Relaxed surfaces of ScV3O9 (C2/c)

Miller indices refer to the conventional cell with roughly a = 14.7 Å, b = 7.3 Å, c = 10.5 Å, beta = 126.2°. A slab's termination, or an adsorbate's site, needn't be the most stable one. Unless it was free, the lattice is the bulk crystal's, which may come from another functional.

A (10-1) slab (54 O, 6 Sc and 18 V atoms), relaxed in r2SCAN+rVV10 with the first 36 atoms held:
78
Lattice="7.1141 0 0 0 11.6632 0 0 0 29.9536" pbc="T T F"
V 0.735 0.68 11.854
O 4.455 2.455 11.859
V 2.822 6.511 11.854
O 6.216 8.286 11.859
O 3.557 5.035 12.468
O 0 10.867 12.468
O 0.898 1.785 13.076
V 4.292 3.56 13.082
O 2.659 7.616 13.076
V 6.38 9.391 13.082
O 5.884 3.991 13.705
O 4.787 9.823 13.705
O 3.354 2.928 14.29
O 0.203 8.76 14.29
O 2.811 0.022 14.378
O 0.746 5.854 14.378
Sc 1.779 1.722 14.977
V 6.911 4.637 14.977
Sc 1.779 7.553 14.977
V 3.761 10.469 14.977
O 0.746 3.421 15.575
O 2.811 9.253 15.575
O 0.203 0.515 15.663
O 3.354 6.346 15.663
O 5.884 5.283 16.248
O 4.787 11.115 16.248
O 2.659 1.658 16.877
V 4.292 5.715 16.871
O 0.898 7.49 16.877
V 6.38 11.547 16.871
O 3.557 4.239 17.486
O 0 10.071 17.486
O 6.216 0.988 18.094
V 2.822 2.763 18.1
O 4.455 6.82 18.094
V 0.735 8.595 18.1
O 6.904 10.885 6.687
O 4.288 6.295 7.718
O 6.382 1.333 8.239
V 7.055 11.395 8.168
O 1.752 11.369 8.567
O 1.789 5.579 8.676
V 3.575 5.642 8.965
O 6.405 10.134 9.242
O 4.188 4.117 9.279
O 4.078 0.884 9.426
O 6.471 6.857 9.422
Sc 5.454 2.394 9.655
V 3.01 11.321 9.722
V 0.43 5.623 9.769
O 6.807 4.159 9.886
Sc 5.434 8.629 9.93
O 3.746 9.79 9.9
O 3.765 6.912 10.418
O 6.881 1.365 10.729
O 2.29 0.139 11.265
O 1.247 6.064 11.339
O 1.247 3.21 18.614
O 2.29 9.136 18.688
O 6.881 7.91 19.225
O 3.765 2.362 19.535
Sc 5.434 0.645 20.024
O 6.807 5.115 20.068
O 3.746 11.148 20.053
V 0.43 3.652 20.185
V 3.01 9.616 20.232
Sc 5.454 6.88 20.299
O 6.471 2.417 20.532
O 4.078 8.391 20.527
O 4.188 5.158 20.674
O 6.405 10.803 20.711
V 3.575 3.633 20.989
O 1.789 3.696 21.278
O 1.752 9.568 21.387
O 6.382 7.942 21.714
V 7.055 9.542 21.786
O 4.288 2.979 22.236
O 6.904 10.052 23.267

A (100) slab (36 O, 4 Sc and 12 V atoms), relaxed in r2SCAN+rVV10 with the first 22 atoms held:
52
Lattice="7.1141 0 0 0 10.1613 0 0 0 26.4191" pbc="T T F"
O 5.884 0.472 11.167
O 1.23 5.553 11.167
O 0.746 2.408 11.437
O 6.368 7.489 11.437
V 2.822 5.005 11.691
V 4.292 10.085 11.691
O 3.354 1.216 12.125
O 3.76 6.297 12.125
O 2.659 3.97 12.974
O 4.455 9.051 12.974
Sc 1.779 2.083 13.21
Sc 5.336 7.164 13.21
O 0.898 0.196 13.445
O 6.216 5.277 13.445
O 0.203 2.951 14.294
O 6.911 8.031 14.294
V 6.38 4.243 14.728
V 0.735 9.323 14.728
O 2.811 1.759 14.982
O 4.303 6.839 14.982
O 4.787 3.695 15.252
O 2.327 8.775 15.252
O 4.562 4.498 7.648
O 2.844 9.104 7.779
O 3.866 2.214 8.649
Sc 2.787 0.654 8.788
V 4.686 3.724 9.005
O 3.708 6.836 8.987
V 2.698 8.036 9.104
O 0.904 0.747 9.287
O 6.258 2.8 9.348
O 1.021 7.493 9.252
O 6.071 5.413 9.66
V 6.976 1.609 10.307
V 0.002 6.472 10.333
O 3.347 9.396 10.286
O 3.602 4.219 10.351
V 3.559 2.775 16.086
O 0.045 5.028 16.068
V 3.419 7.638 16.112
O 6.904 10.013 16.134
O 2.514 3.835 16.759
O 2.701 6.447 17.071
O 4.461 8.501 17.132
O 4.578 1.755 17.167
V 6.255 1.212 17.315
O 0.151 2.411 17.432
V 1.129 5.524 17.414
Sc 6.344 8.594 17.631
O 0.309 7.034 17.77
O 6.401 0.143 18.64
O 1.005 4.75 18.771

A (101) slab (72 O, 8 Sc and 24 V atoms), relaxed in r2SCAN+rVV10 with the first 38 atoms held:
104
Lattice="7.1141 0 0 0 21.7887 0 0 0 25.6645" pbc="T T F"
V 4.292 6.59 11.234
V 6.38 17.485 11.234
O 5.884 5.848 11.389
O 4.787 16.743 11.389
V 6.911 4.425 11.489
Sc 5.336 9.873 11.489
V 3.761 15.32 11.489
Sc 5.336 20.767 11.489
O 5.884 3.003 11.59
O 4.787 13.897 11.59
V 4.292 2.261 11.745
V 6.38 13.155 11.745
O 4.455 0.705 12.287
O 6.216 11.599 12.287
O 3.354 3.128 12.796
O 0.746 4.504 12.842
O 3.557 6.582 12.832
O 6.368 8.66 12.822
O 0.203 14.022 12.796
O 2.811 15.398 12.842
O 0 17.476 12.832
O 4.303 19.554 12.822
O 3.76 10.036 12.868
O 6.911 20.93 12.868
O 0.898 1.565 13.378
O 2.659 12.459 13.378
V 0.735 0.008 13.92
V 2.822 10.903 13.92
O 1.23 10.161 14.075
O 2.327 21.055 14.075
Sc 1.779 3.291 14.175
V 0.203 8.738 14.175
Sc 1.779 14.185 14.175
V 3.354 19.632 14.175
O 1.23 7.315 14.276
O 2.327 18.21 14.276
V 2.822 6.573 14.431
V 0.735 17.468 14.431
O 3.63 1.752 7.52
O 4.135 10.747 7.46
O 7.069 12.395 7.549
O 4.08 20.197 7.558
O 1.028 14.867 7.919
O 2.516 4.078 8.057
O 0.851 7.256 8.304
O 1.38 20.779 8.535
V 0.229 0.182 8.592
O 1.002 1.664 8.557
V 2.72 2.515 8.572
V 0.831 13.234 8.551
O 2.627 18.182 8.698
V 3.366 10.966 8.824
O 2.394 12.483 8.754
V 3.08 19.84 8.752
Sc 1.728 16.361 8.897
O 2.268 9.58 9.119
Sc 1.822 5.767 9.187
V 1.049 8.423 9.57
O 6.429 0.078 9.931
O 0.712 4.332 10.103
O 3.624 5.575 10.082
O 4.473 11.043 10.11
O 2.85 15.291 10.084
O 0.197 16.66 10.134
O 3.475 2.284 10.185
O 6.818 9.212 10.163
O 0.017 13.244 10.177
O 3.777 20.405 10.191
O 1.674 7.265 10.659
O 4.434 8.107 10.678
O 6.248 19.055 10.718
O 2.691 5.003 14.947
O 0.877 15.951 14.987
O 5.232 16.793 15.005
O 0.22 3.652 15.474
O 3.755 7.398 15.531
O 3.574 10.814 15.488
O 3.261 14.846 15.502
O 7.032 21.774 15.479
O 6.407 8.767 15.58
O 0.916 13.015 15.555
O 0.067 18.483 15.582
O 4.269 19.726 15.561
O 2.872 2.191 15.733
V 4.606 15.635 16.095
O 5.825 14.478 16.545
Sc 5.379 18.291 16.477
Sc 5.285 7.697 16.767
V 6.923 13.092 16.841
V 6.637 4.218 16.912
O 5.951 11.575 16.911
O 6.184 5.876 16.966
O 4.559 0.605 17.108
V 3.786 2.087 17.072
O 4.937 3.279 17.13
V 4.389 10.823 17.114
V 6.277 21.543 17.093
O 4.408 16.802 17.361
O 6.073 19.98 17.608
O 4.585 9.191 17.746
O 0.073 0.517 18.144
O 0.523 3.861 18.107
O 3.512 11.663 18.115
O 0.578 13.311 18.204
